Relaxed structures: AgAl with Zn on 5 of 10 Ag sites

The cell and atoms relaxed within their starting symmetry. The learned potential PET-MAD chose the sites of any additives.

The crystal (Ag5Al10Zn5), relaxed in r2SCAN:
20
Lattice="4.9089 0.011 -0.0144 2.4718 7.1187 -0.0106 1.6169 2.8459 9.0333" pbc="T T T"
Al 0.82 1.436 1.125
Al 3.299 2.851 1.125
Al 5.721 4.277 1.13
Al 3.305 5.702 1.121
Al 5.746 7.108 1.12
Ag 2.474 4.271 3.331
Ag 7.407 7.141 3.332
Ag 2.476 1.413 3.35
Zn 4.916 2.875 3.399
Zn 4.925 5.679 3.403
Zn 4.06 4.277 5.619
Zn 4.082 7.107 5.632
Zn 6.544 8.566 5.616
Ag 1.591 2.809 5.706
Ag 6.513 5.742 5.691
Al 3.262 2.853 7.877
Al 5.688 4.277 7.881
Al 3.272 5.697 7.883
Al 5.706 7.142 7.87
Al 8.167 8.532 7.872
